Relaxed crystal structures

AgSbO3 (R-3c), relaxed in r2SCAN:
{"group": "R-3c", "cell": {"a": 5.513, "c": 13.566}, "sites": [["Ag", "6a", 0, 0, 0.25], ["Sb", "6b", 0, 0, 0], ["O", "18e", 0.4221, 0, 0.25]]}

InGaO3 (R3c), relaxed in r2SCAN:
{"group": "R3c", "cell": {"a": 5.253, "c": 13.798}, "sites": [["In", "6a", 0, 0, 0.288], ["Ga", "6a", 0, 0, 0.0056], ["O", "18b", 0.0552, 0.3505, 0.0712]]}

CdSnO3 (R3c), relaxed in r2SCAN:
{"group": "R3c", "cell": {"a": 5.532, "c": 14.026}, "sites": [["Cd", "6a", 0, 0, 0.283], ["Sn", "6a", 0, 0, 0.0118], ["O", "18b", 0.0651, 0.3467, 0.086]]}

NaSbO3 (R-3c), relaxed in r2SCAN:
{"group": "R-3c", "cell": {"a": 5.448, "c": 13.341}, "sites": [["Na", "6a", 0, 0, 0.25], ["Sb", "6b", 0, 0, 0], ["O", "18e", 0.4183, 0, 0.25]]}
